Relaxed structures from a DFT study of an O vacancy holding one H in amorphous In-Ga-Zn oxide (In:Ga:Zn = 2:3:1)

They can include metastable forms and reference structures, such as a clean host or a free molecule. Learned potentials proposed many of the starting structures, and made any amorphous part.

A periodic cell (Ga36HIn24O101Zn12, charge +1), relaxed in r2SCAN:
174
Lattice="13.1329 0 0 0 13.1329 0 0 0 13.1329" pbc="T T T"
In 2.412 3.437 0.023
O 12.582 8.872 0.124
O 9.497 3.693 0.204
O 3.831 1.928 0.277
Ga 5.007 9.233 0.308
Ga 9.94 1.868 0.426
In 7.377 3.618 0.528
In 7.542 7.126 0.478
Ga 3.923 12.243 0.511
O 10.311 11.454 0.61
O 0.481 0.134 0.692
O 11.63 5.438 0.698
Ga 7.079 13.087 0.829
Ga 12.796 1.731 0.912
In 8.263 10.231 0.903
O 3.615 5.153 0.979
O 8.21 1.429 1.15
Zn 2.643 6.799 1.216
O 6.581 8.84 1.232
In 12.416 7.267 1.285
O 1.945 10.634 1.345
O 4.802 10.86 1.288
O 11.147 0.982 1.622
O 0.793 3.06 1.552
Ga 9.978 4.859 1.641
O 3.793 8.377 1.654
O 9.15 6.571 1.779
O 5.775 3.168 1.859
Ga 4.366 1.62 2.017
O 3.325 13.107 2.031
O 6.153 6.298 2.083
O 7.446 11.751 2.059
Ga 11.062 12.229 2.096
O 0.915 6.292 2.228
O 5.92 0.628 2.395
O 8.289 4.102 2.531
In 1.299 12.387 2.452
Zn 12.978 4.527 2.607
Ga 2.882 9.704 2.614
O 9.19 9.671 2.666
In 4.602 4.713 2.797
Zn 5.375 7.928 2.834
O 12.503 11.289 2.854
O 11.792 8.17 3.049
O 3.474 2.813 3.136
O 11.078 4.428 3.073
In 7.235 2.195 3.172
Zn 9.88 7.968 3.153
In 5.544 11.735 3.151
O 1.401 8.87 3.468
O 9.836 12.302 3.49
In 7.616 5.859 3.584
O 0.867 0.932 3.692
Ga 1.765 2.516 3.747
Ga 12.774 9.607 3.724
O 3.344 6.327 3.752
Ga 1.625 7.045 3.817
O 4.032 10.33 3.863
Ga 8.684 10.836 3.973
O 0.902 4.043 4.209
O 8.837 1.881 4.378
O 5.852 5.011 4.435
O 6.886 10.729 4.496
O 1.694 11.703 4.548
Ga 10.086 0.6 4.565
O 8.744 7.342 4.588
In 10.143 3.588 4.725
O 5.621 7.949 4.722
O 4.594 12.734 4.809
O 11.416 1.916 4.875
O 6.091 2.467 4.964
Ga 1.359 0.194 5.435
O 8.415 4.66 5.359
O 0.836 6.722 5.419
Ga 3.395 11.418 5.351
In 4.494 1.439 5.638
O 2.427 1.863 5.591
In 4.537 6.258 5.586
O 12.392 9.493 5.563
Ga 5.914 9.556 5.55
O 9.534 10.328 5.563
Ga 1.219 4.958 5.761
Ga 6.737 3.917 5.957
Zn 9.543 6.183 6.005
O 11.422 5.75 6.071
Zn 8.675 8.736 6.17
O 10.534 12.973 6.223
Zn 12.355 7.536 6.293
O 2.946 4.835 6.408
O 4.41 10.252 6.444
In 11.295 11.057 6.397
O 0.117 0.763 6.705
Ga 11.431 1.47 6.688
O 2.551 12.464 6.879
O 10.393 3.217 7.033
O 5.748 5.123 6.969
O 6.981 9.157 7.022
O 3.647 7.326 7.139
Zn 1.485 2.457 7.194
O 0.472 4.076 7.221
O 9.65 7.591 7.328
O 7.438 2.63 7.362
Ga 3.751 9.049 7.629
O 4.747 1.338 7.698
In 11.763 4.669 7.842
O 1.994 9.466 7.982
Zn 1.451 11.28 7.968
Ga 8.913 3.368 8.178
O 12.574 11.545 8.206
In 2.956 5.713 8.31
O 12.779 7.54 8.304
O 8.363 5.106 8.364
O 11.497 1.323 8.502
Ga 13.037 0.304 8.645
Ga 6.25 1.883 8.599
Ga 6.744 8.97 8.82
In 3.412 0.311 8.927
O 1.417 1.508 8.902
In 6.368 5.517 8.882
Ga 9.138 6.755 8.875
O 4.9 9.006 9.089
Ga 1.009 8.54 9.202
O 10.739 5.669 9.296
O 2.55 3.918 9.397
O 7.377 7.324 9.394
O 5.896 3.521 9.459
O 1.983 12.091 9.736
O 7.025 0.657 9.81
O 4.517 5.981 9.755
O 1.994 7.007 9.816
Ga 11.673 7.198 9.763
O 4.688 11.92 9.767
O 9.263 2.704 9.876
O 10.045 8.037 10.044
O 7.631 10.119 10
O 12.515 3.532 10.107
H 13.039 9.314 10.092
Ga 1.177 2.924 10.201
Ga 4.212 3.598 10.166
Zn 12.194 11.156 10.17
O 12.488 0.12 10.499
O 4.157 1.7 10.451
In 11.181 1.85 10.504
In 4.052 7.93 10.669
Ga 3.393 11.019 10.728
O 2.473 9.411 10.827
Ga 8.051 1.729 10.883
Ga 9.113 9.36 10.894
In 6.358 11.632 10.948
O 10.426 10.721 11.045
O 12.533 6.56 11.252
Ga 1.234 6.452 11.445
O 9.582 1.004 11.827
O 1.44 2.013 11.768
O 4.95 10.055 11.758
In 1.05 13.024 11.786
O 4.17 4.123 11.897
O 0.064 11.083 11.871
In 12.168 4.528 12.03
O 1.181 4.712 12.011
Zn 9.645 12.22 12.007
Ga 5.04 1.613 12.051
O 6.771 2.357 12.059
O 2.843 12.009 12.222
O 4.891 7.388 12.467
O 7.787 11.866 12.486
O 11.732 2.47 12.638
O 8.658 8.745 12.58
O 6.802 5.389 12.68
O 1.875 7.543 12.746
In 1.343 9.634 12.696
Ga 4.94 5.549 12.756
Zn 11.578 10.364 12.807
O 5.5 13.056 12.774

A periodic cell (Ga36HIn24O101Zn12, charge +1), relaxed in HSE06:
174
Lattice="13.1329 0 0 0 13.1329 0 0 0 13.1329" pbc="T T T"
In 2.408 3.44 0.018
O 12.569 8.88 0.123
O 9.464 3.684 0.242
O 3.859 1.978 0.281
Ga 5 9.221 0.315
Ga 9.921 1.856 0.421
In 7.377 3.599 0.543
In 7.544 7.121 0.498
Ga 3.91 12.232 0.512
O 11.617 5.488 0.644
O 10.294 11.443 0.614
O 0.465 0.16 0.693
Ga 7.062 13.083 0.818
Ga 12.772 1.75 0.904
In 8.248 10.227 0.904
O 3.641 5.153 0.986
O 8.184 1.422 1.139
Zn 2.655 6.792 1.195
O 6.575 8.831 1.216
In 12.465 7.271 1.272
O 1.936 10.653 1.33
O 4.769 10.849 1.302
O 0.76 3.097 1.485
O 11.126 0.976 1.612
Ga 10.025 4.876 1.604
O 3.792 8.377 1.657
O 9.137 6.535 1.775
O 5.808 3.191 1.876
Ga 4.333 1.608 2.014
O 7.413 11.746 2.033
O 3.29 13.123 2.001
O 6.187 6.3 2.114
Ga 11.047 12.232 2.088
O 0.927 6.295 2.246
O 5.883 0.625 2.396
In 1.283 12.416 2.445
Zn 13.022 4.508 2.64
Ga 2.891 9.731 2.585
O 8.366 4.039 2.653
O 9.143 9.642 2.664
In 4.62 4.723 2.804
O 12.503 11.308 2.83
Zn 5.36 7.908 2.852
O 11.105 4.4 3.03
O 11.799 8.196 3.007
O 3.486 2.831 3.117
Zn 9.89 7.955 3.125
In 7.162 2.165 3.188
In 5.551 11.725 3.151
O 1.412 8.884 3.439
O 9.838 12.247 3.501
In 7.632 5.833 3.595
O 0.9 0.966 3.704
Ga 12.786 9.624 3.69
Ga 1.832 2.521 3.835
O 3.38 6.335 3.758
Ga 1.668 7.069 3.806
O 4.027 10.343 3.852
Ga 8.691 10.789 3.996
O 0.957 4.052 4.233
O 8.721 1.744 4.392
O 5.864 5.018 4.444
In 9.965 3.482 4.497
O 6.89 10.737 4.5
O 1.69 11.726 4.521
Ga 10.022 0.525 4.606
O 8.759 7.317 4.564
O 5.617 7.967 4.739
O 11.293 1.896 4.847
O 4.595 12.727 4.802
O 6.054 2.485 4.991
Ga 3.381 11.421 5.331
Ga 1.355 0.199 5.439
O 8.443 4.636 5.386
O 0.921 6.761 5.424
O 12.417 9.545 5.533
O 2.465 1.862 5.615
In 4.56 6.268 5.602
Ga 5.906 9.575 5.557
O 9.544 10.297 5.583
In 4.521 1.392 5.689
Ga 1.261 4.996 5.771
Zn 9.624 6.175 5.941
Ga 6.746 3.92 5.974
O 11.509 5.881 6.036
Zn 8.658 8.704 6.178
Zn 12.452 7.611 6.289
O 10.533 12.956 6.25
O 2.973 4.858 6.437
O 4.39 10.255 6.431
In 11.295 11.053 6.402
O 0.096 0.819 6.675
Ga 11.39 1.508 6.674
O 2.528 12.466 6.851
O 10.396 3.237 7.032
O 5.79 5.154 6.969
O 6.976 9.191 7.024
Zn 1.463 2.47 7.191
O 0.482 4.11 7.21
O 3.67 7.331 7.153
O 9.58 7.529 7.321
O 7.447 2.635 7.374
Ga 3.758 9.055 7.63
O 4.765 1.289 7.728
In 11.752 4.715 7.719
O 2.014 9.474 8.012
Zn 1.461 11.284 7.971
Ga 8.935 3.36 8.19
O 12.582 11.565 8.192
In 2.978 5.726 8.331
O 12.782 7.62 8.312
O 11.476 1.322 8.49
O 8.347 5.06 8.491
Ga 13.018 0.326 8.616
Ga 6.265 1.881 8.604
Ga 6.749 8.959 8.814
O 1.418 1.496 8.887
In 6.359 5.506 8.897
Ga 9.124 6.721 8.881
In 3.423 0.304 8.963
O 4.907 9.024 9.091
O 10.775 5.663 9.22
Ga 1.023 8.555 9.227
O 5.848 3.515 9.433
O 2.544 3.917 9.398
O 7.361 7.316 9.385
Ga 11.673 7.182 9.736
O 2.008 12.083 9.73
O 7.032 0.667 9.81
O 4.525 6.013 9.752
O 2.006 7.019 9.825
O 4.697 11.916 9.798
O 9.274 2.674 9.881
O 7.638 10.096 10.004
O 10.034 7.994 10.051
Ga 1.178 2.903 10.193
O 12.53 3.498 10.154
Ga 4.189 3.569 10.173
H 13.075 9.315 10.153
Zn 12.188 11.192 10.17
O 12.502 0.138 10.482
O 4.147 1.687 10.474
In 11.182 1.854 10.497
In 4.07 7.945 10.659
Ga 3.388 11.025 10.744
Ga 8.057 1.719 10.89
Ga 9.118 9.329 10.896
O 2.494 9.409 10.874
O 10.42 10.706 11.037
In 6.358 11.578 10.951
O 12.541 6.536 11.21
Ga 1.232 6.465 11.443
O 9.581 0.99 11.83
O 1.457 2.01 11.763
O 4.958 10.055 11.777
In 1.039 13.035 11.799
O 4.148 4.147 11.88
O 0.059 11.103 11.874
In 12.213 4.519 12.035
O 1.2 4.734 12.027
Zn 9.623 12.202 12.006
Ga 5.05 1.602 12.059
O 6.771 2.363 12.054
O 2.841 12.04 12.214
O 4.851 7.381 12.464
O 7.767 11.854 12.477
O 11.697 2.482 12.642
O 8.651 8.742 12.588
O 6.796 5.385 12.726
Ga 4.938 5.545 12.747
In 1.316 9.641 12.699
O 1.8 7.548 12.781
Zn 11.561 10.362 12.791
O 5.488 13.057 12.796

A periodic cell (Ga36In24O102Zn12), relaxed in r2SCAN:
174
Lattice="13.1329 0 0 0 13.1329 0 0 0 13.1329" pbc="T T T"
In 2.429 3.423 0.007
O 9.509 3.693 0.229
O 12.603 8.875 0.155
O 3.856 1.943 0.302
Ga 5.037 9.266 0.298
Ga 9.959 1.871 0.455
In 7.387 3.634 0.544
In 7.535 7.143 0.536
Ga 3.933 12.265 0.513
O 10.329 11.451 0.626
O 0.464 0.067 0.672
O 11.655 5.366 0.772
Ga 12.817 1.677 0.915
Ga 7.097 13.11 0.867
O 3.65 5.153 0.95
In 8.264 10.258 0.974
Zn 2.673 6.806 1.093
O 8.229 1.446 1.19
In 12.366 7.239 1.262
O 6.56 8.86 1.3
O 1.953 10.641 1.294
O 4.792 10.881 1.319
O 0.821 3.013 1.523
O 3.791 8.385 1.604
O 11.162 0.974 1.66
Ga 9.965 4.847 1.695
O 9.187 6.601 1.798
O 5.797 3.163 1.883
Ga 4.401 1.625 2.038
O 3.333 13.119 2.043
O 0.957 6.291 2.071
O 6.159 6.314 2.111
O 7.454 11.777 2.111
Ga 11.051 12.227 2.123
O 5.945 0.642 2.444
In 1.305 12.368 2.44
O 8.26 4.162 2.52
Zn 12.972 4.5 2.537
Ga 2.897 9.723 2.567
O 9.234 9.729 2.728
In 4.613 4.714 2.781
Zn 5.336 7.932 2.848
O 12.502 11.277 2.841
O 11.092 4.389 3.079
O 11.788 8.132 3.055
In 7.285 2.229 3.212
O 3.505 2.789 3.177
Zn 9.861 7.99 3.2
In 5.532 11.747 3.179
O 1.411 8.863 3.399
O 9.838 12.373 3.522
In 7.598 5.878 3.63
O 0.851 0.899 3.685
Ga 1.773 2.469 3.722
O 3.394 6.34 3.7
Ga 1.669 7.02 3.655
Ga 12.785 9.595 3.671
O 4.018 10.319 3.863
Ga 8.681 10.9 4.018
O 0.942 4.021 4.102
O 8.924 2.022 4.393
O 5.838 4.982 4.444
O 6.873 10.732 4.525
O 1.675 11.679 4.541
Ga 10.148 0.718 4.553
O 8.675 7.414 4.621
O 5.6 7.942 4.742
O 4.571 12.72 4.838
In 10.295 3.769 4.891
O 11.476 2.016 4.95
O 6.127 2.43 5.013
O 0.764 6.611 5.143
Ga 1.336 0.161 5.449
O 8.391 4.691 5.394
Ga 3.367 11.398 5.363
O 12.353 9.477 5.496
In 4.475 1.446 5.636
O 2.401 1.828 5.594
In 4.525 6.238 5.581
Ga 5.885 9.552 5.567
O 9.515 10.392 5.616
Ga 1.216 4.917 5.674
O 11.21 5.692 5.857
Zn 12.317 7.46 5.934
Ga 6.755 3.899 5.987
Zn 9.36 6.259 6.108
Zn 8.647 8.827 6.245
O 10.577 13.02 6.182
O 2.928 4.822 6.352
In 11.318 11.095 6.374
O 4.356 10.21 6.454
O 0.103 0.719 6.736
Ga 11.448 1.528 6.742
O 2.524 12.414 6.889
O 5.744 5.113 6.974
O 0.377 3.999 7.054
O 3.599 7.288 7.132
O 6.93 9.203 7.065
Zn 1.387 2.399 7.189
O 10.493 3.324 7.157
O 7.495 2.665 7.413
O 9.603 7.658 7.4
Ga 3.683 9.01 7.639
O 4.768 1.337 7.7
O 13.06 6.885 7.708
In 11.869 5.012 7.777
O 1.899 9.38 7.939
Zn 1.455 11.222 8.031
Ga 8.981 3.42 8.229
O 12.565 11.493 8.206
In 2.888 5.654 8.27
O 8.382 5.144 8.442
O 11.415 1.211 8.525
Ga 6.272 1.896 8.605
Ga 12.981 0.227 8.696
Ga 0.805 8.13 8.692
In 3.408 0.316 8.928
O 1.38 1.471 8.908
In 6.341 5.526 8.887
Ga 6.647 8.995 8.862
Ga 9.108 6.803 8.951
O 4.802 8.986 9.121
O 10.824 5.888 9.302
O 2.521 3.87 9.373
O 7.285 7.341 9.375
O 5.89 3.53 9.457
O 4.444 5.931 9.738
O 1.897 6.944 9.748
O 12.592 8.824 9.735
O 2.006 12.076 9.735
O 7.046 0.679 9.835
O 4.718 11.949 9.757
O 9.279 2.748 9.934
O 7.557 10.154 10.021
Ga 4.195 3.612 10.145
Zn 12.203 10.761 10.083
Ga 1.16 2.872 10.213
O 12.518 3.515 10.16
Ga 11.534 7.377 10.155
O 9.799 7.954 10.304
O 12.489 0.153 10.541
O 4.166 1.709 10.452
In 11.186 1.845 10.505
In 3.905 7.865 10.674
Ga 3.461 11.031 10.753
Ga 8.071 1.752 10.912
O 2.537 9.46 10.88
Ga 8.985 9.423 10.983
In 6.372 11.722 10.982
O 10.386 10.686 11.069
Ga 1.173 6.423 11.401
O 12.464 6.499 11.468
O 1.462 1.984 11.784
O 5.018 10.163 11.805
O 0.058 11.017 11.781
In 1.035 12.974 11.754
O 9.585 1.009 11.854
O 4.21 4.102 11.888
O 1.203 4.691 11.998
Zn 9.68 12.227 12.014
Ga 5.046 1.652 12.057
O 6.784 2.38 12.076
In 12.195 4.448 12.103
O 2.885 12.087 12.2
O 4.926 7.403 12.419
O 7.814 11.895 12.528
O 1.981 7.524 12.589
In 1.352 9.602 12.64
O 11.733 2.427 12.679
O 6.823 5.409 12.7
Ga 4.964 5.559 12.72
O 8.597 8.787 12.671
Zn 11.607 10.387 12.803
O 5.526 13.098 12.804

A periodic cell (Ga36HIn24O101Zn12, net moment 1 μB), relaxed in r2SCAN:
174
Lattice="13.1329 0 0 0 13.1329 0 0 0 13.1329" pbc="T T T"
In 2.363 3.427 0.017
O 9.568 3.748 0.288
Ga 5 9.305 0.34
O 3.819 1.998 0.351
Ga 9.944 1.905 0.459
In 7.424 3.69 0.578
In 7.51 7.175 0.551
O 12.496 9.12 0.605
Ga 3.918 12.315 0.559
O 0.462 0.096 0.673
O 10.256 11.539 0.678
Ga 7.046 0.037 0.89
Ga 12.795 1.699 0.866
O 11.78 5.326 0.869
O 3.616 5.17 1.001
In 8.233 10.317 1.021
O 8.204 1.505 1.208
Zn 2.691 6.839 1.187
In 12.6 7.219 1.177
O 6.537 8.888 1.339
O 4.798 10.931 1.348
O 1.995 10.723 1.387
O 0.739 3.059 1.473
O 9.283 6.698 1.585
O 11.153 1.036 1.65
Ga 10.024 4.971 1.73
O 3.792 8.412 1.665
O 5.812 3.219 1.91
O 3.323 0.043 2.08
Ga 4.354 1.668 2.089
O 7.454 11.852 2.139
O 6.168 6.35 2.177
Ga 11.032 12.296 2.166
O 0.987 6.254 2.312
O 5.906 0.681 2.489
O 8.344 4.249 2.548
In 1.305 12.472 2.481
Zn 13.041 4.484 2.572
Ga 2.916 9.77 2.644
O 9.302 9.814 2.748
In 4.592 4.737 2.819
O 12.519 11.355 2.781
Zn 5.378 8.002 2.917
Zn 9.858 8.032 2.984
In 7.26 2.249 3.211
O 3.475 2.85 3.237
O 11.867 8.028 3.22
In 5.604 11.722 3.222
O 11.129 4.844 3.292
O 1.445 8.876 3.457
O 9.874 12.43 3.623
In 7.577 5.877 3.707
Ga 12.826 9.703 3.699
O 0.908 0.962 3.795
Ga 1.714 7.054 3.825
O 3.411 6.347 3.877
O 4.152 10.221 3.894
Ga 1.817 2.529 4.008
Ga 8.794 10.897 4.138
O 0.927 4.106 4.256
O 8.897 2.102 4.385
O 5.837 4.92 4.47
Zn 11.801 6.533 4.468
O 8.926 7.24 4.461
O 1.872 11.713 4.462
O 6.971 10.667 4.557
Ga 10.103 0.796 4.675
O 5.769 7.868 4.816
O 11.475 2.1 4.876
In 10.21 3.785 4.945
O 6.138 2.386 5.035
O 4.712 12.589 4.951
O 0.644 6.757 5.304
Ga 3.443 11.299 5.414
Ga 1.427 0.079 5.513
O 8.348 4.716 5.516
O 12.636 10.05 5.458
In 4.63 6.204 5.648
Ga 5.989 9.505 5.633
In 4.567 1.32 5.693
O 2.492 1.729 5.717
O 9.666 10.532 5.733
Ga 6.758 3.829 6.037
Ga 0.954 4.884 5.965
O 11.194 5.53 5.959
Zn 9.369 6.345 6.133
O 10.46 0.145 6.347
In 11.519 11.505 6.318
O 4.371 10.039 6.467
O 13.1 0.276 6.603
O 2.665 4.504 6.611
Ga 11.725 1.757 6.693
Zn 8.844 9.206 6.703
O 0.053 3.4 6.921
O 2.536 12.225 6.947
O 5.733 5.032 7.012
Ga 0.413 7.802 7.036
O 3.492 7.118 7.083
O 10.401 3.307 7.201
O 6.977 9.327 7.192
H 12.111 8.264 7.335
Zn 1.935 2.75 7.365
O 7.431 2.608 7.468
O 9.417 7.639 7.48
Ga 3.546 8.854 7.575
O 1.707 9.096 7.599
O 0.578 5.998 7.705
O 4.741 1.258 7.758
In 11.899 4.721 7.967
Zn 1.381 10.951 8.059
Ga 8.913 3.375 8.26
O 12.553 11.456 8.335
In 2.621 5.702 8.415
O 11.662 1.368 8.491
Ga 13.072 0.195 8.595
O 8.356 5.09 8.641
Ga 6.212 1.844 8.691
O 1.449 1.376 8.827
In 3.376 0.171 8.944
In 6.308 5.476 8.93
Ga 6.543 8.978 8.939
Ga 9.063 6.768 9.045
O 4.663 8.883 9.087
O 10.88 5.958 9.221
O 2.456 3.752 9.341
O 7.2 7.324 9.449
O 5.89 3.477 9.526
O 4.392 5.764 9.716
O 1.986 11.878 9.746
O 4.683 11.859 9.795
O 7.017 0.637 9.915
O 9.27 2.67 9.937
O 12.514 3.544 10.111
Ga 4.162 3.65 10.136
O 2.003 6.928 10.054
Ga 11.591 7.434 10.101
O 7.504 10.147 10.051
Ga 1.113 2.757 10.171
Zn 12.04 11.184 10.195
O 9.795 7.955 10.335
O 12.474 0.09 10.511
O 4.143 1.7 10.459
In 11.183 1.817 10.467
In 3.842 7.776 10.666
Ga 3.443 10.952 10.854
Ga 8.037 1.752 10.963
Ga 8.939 9.419 10.996
In 6.348 11.756 11.011
O 10.316 10.726 11.115
O 2.567 9.39 11.242
Ga 1.09 6.481 11.525
O 12.354 6.548 11.551
O 1.396 1.947 11.771
O 5.064 10.165 11.842
O 13.106 10.975 11.826
In 1.02 12.931 11.774
O 9.562 1.028 11.886
O 4.157 4.077 11.91
Ga 5.001 1.724 12.081
O 6.77 2.427 12.12
In 12.165 4.45 12.121
O 1.144 4.723 12.074
Zn 9.599 12.263 12.082
O 2.887 12.125 12.226
O 4.742 7.362 12.473
O 11.712 2.418 12.6
O 7.752 11.938 12.574
O 6.774 5.441 12.734
Ga 4.914 5.529 12.75
O 8.544 8.855 12.699
O 5.486 0.034 12.841
In 1.249 9.659 12.849
Zn 11.486 10.401 12.858
O 1.424 7.503 13.03

A periodic cell (Ga36HIn24O101Zn12, net moment 1 μB), relaxed in HSE06:
174
Lattice="13.1329 0 0 0 13.1329 0 0 0 13.1329" pbc="T T T"
In 2.372 3.419 0.01
O 9.564 3.738 0.299
Ga 4.992 9.309 0.345
O 3.851 2.033 0.352
Ga 9.936 1.899 0.46
O 12.486 9.08 0.548
Ga 3.923 12.318 0.549
In 7.431 3.693 0.587
In 7.523 7.178 0.564
O 0.46 0.103 0.679
O 10.251 11.526 0.688
Ga 7.039 0.04 0.889
Ga 12.785 1.698 0.865
O 11.787 5.34 0.858
O 3.638 5.176 1.012
In 8.227 10.318 1.029
O 8.196 1.499 1.207
Zn 2.696 6.839 1.173
In 12.613 7.215 1.191
O 6.535 8.888 1.321
O 0.73 3.063 1.442
O 1.971 10.706 1.386
O 4.775 10.932 1.357
O 11.145 1.025 1.641
O 9.302 6.699 1.558
Ga 10.037 4.974 1.719
O 3.794 8.414 1.668
O 5.838 3.23 1.927
O 3.307 0.057 2.049
Ga 4.35 1.667 2.087
O 7.427 11.847 2.122
O 6.194 6.364 2.189
Ga 11.024 12.293 2.172
O 0.994 6.264 2.322
O 5.897 0.683 2.497
O 8.365 4.248 2.544
In 1.305 12.475 2.474
Zn 13.065 4.473 2.575
Ga 2.916 9.774 2.638
In 4.599 4.737 2.825
O 9.268 9.811 2.764
O 12.517 11.351 2.762
Zn 5.393 8.007 2.916
Zn 9.86 8.033 2.968
In 7.243 2.241 3.218
O 3.478 2.86 3.216
O 11.873 8.04 3.214
In 5.602 11.722 3.221
O 11.141 4.831 3.282
O 1.453 8.878 3.471
O 9.872 12.426 3.634
In 7.588 5.845 3.694
Ga 12.836 9.715 3.703
O 0.931 0.966 3.793
Ga 1.729 7.058 3.832
O 3.422 6.347 3.891
O 4.149 10.234 3.886
Ga 1.848 2.522 4.024
Ga 8.799 10.893 4.162
O 0.946 4.091 4.261
O 8.879 2.093 4.376
Zn 11.819 6.519 4.447
O 8.934 7.201 4.421
O 1.872 11.721 4.443
O 5.84 4.935 4.464
O 6.971 10.694 4.572
Ga 10.082 0.794 4.689
O 5.771 7.905 4.824
O 11.443 2.101 4.884
In 10.198 3.784 4.931
O 4.711 12.585 4.946
O 6.115 2.396 5.043
O 0.652 6.739 5.3
O 12.624 10.095 5.447
Ga 3.435 11.3 5.403
Ga 1.429 0.078 5.508
O 8.35 4.702 5.512
In 4.669 6.244 5.639
Ga 5.982 9.537 5.645
In 4.588 1.291 5.725
O 2.519 1.718 5.715
O 9.662 10.541 5.761
O 11.178 5.528 5.938
Ga 6.76 3.829 6.04
Ga 0.967 4.876 5.962
Zn 9.365 6.358 6.108
In 11.511 11.515 6.333
O 10.461 0.144 6.352
O 4.349 10.03 6.458
O 13.106 0.3 6.601
O 2.648 4.48 6.642
Ga 11.718 1.765 6.697
Zn 8.825 9.244 6.76
O 0.036 3.412 6.915
O 2.526 12.219 6.923
O 5.756 5.061 6.994
Ga 0.424 7.788 7.04
O 3.498 7.102 7.077
O 10.394 3.314 7.202
O 6.956 9.372 7.213
H 12.112 8.263 7.28
Zn 1.915 2.736 7.363
O 7.427 2.613 7.477
O 9.372 7.636 7.47
Ga 3.543 8.838 7.569
O 1.708 9.084 7.599
O 0.58 5.999 7.703
O 4.755 1.221 7.776
In 11.88 4.748 7.914
Zn 1.387 10.952 8.044
Ga 8.912 3.374 8.269
O 12.559 11.473 8.331
In 2.619 5.692 8.415
O 11.664 1.372 8.493
Ga 13.076 0.208 8.589
Ga 6.216 1.842 8.701
O 8.343 5.077 8.678
O 1.46 1.374 8.83
In 6.296 5.469 8.92
Ga 6.527 8.973 8.949
In 3.387 0.174 8.978
Ga 9.046 6.762 9.035
O 4.649 8.873 9.089
O 10.872 5.965 9.176
O 2.451 3.757 9.364
O 7.18 7.316 9.425
O 5.868 3.478 9.508
O 4.388 5.763 9.699
O 2.009 11.872 9.732
O 4.689 11.864 9.82
O 7.022 0.645 9.924
O 9.279 2.651 9.934
O 12.523 3.521 10.145
Ga 4.155 3.66 10.144
O 2.008 6.916 10.055
Ga 11.576 7.413 10.094
O 7.498 10.126 10.068
Ga 1.117 2.749 10.179
Zn 12.045 11.201 10.198
O 9.778 7.935 10.334
O 12.492 0.105 10.508
O 4.15 1.707 10.47
In 11.191 1.823 10.466
In 3.826 7.769 10.661
Ga 3.437 10.955 10.863
Ga 8.049 1.747 10.969
Ga 8.944 9.406 11.005
In 6.349 11.735 11.017
O 10.313 10.722 11.11
O 2.571 9.39 11.257
Ga 1.086 6.473 11.52
O 12.359 6.502 11.511
O 1.412 1.94 11.775
O 13.11 10.986 11.832
In 1.014 12.935 11.791
O 9.569 1.022 11.888
O 4.157 4.099 11.91
O 5.057 10.181 11.859
Ga 5.019 1.73 12.082
O 6.784 2.438 12.119
In 12.2 4.432 12.138
O 1.161 4.726 12.094
Zn 9.588 12.253 12.093
O 2.879 12.133 12.226
O 4.722 7.359 12.459
O 11.707 2.418 12.605
O 7.741 11.937 12.571
O 8.547 8.864 12.711
Ga 4.92 5.537 12.757
O 6.777 5.45 12.765
In 1.238 9.651 12.843
O 5.486 0.044 12.851
Zn 11.483 10.399 12.856
O 1.418 7.495 13.023
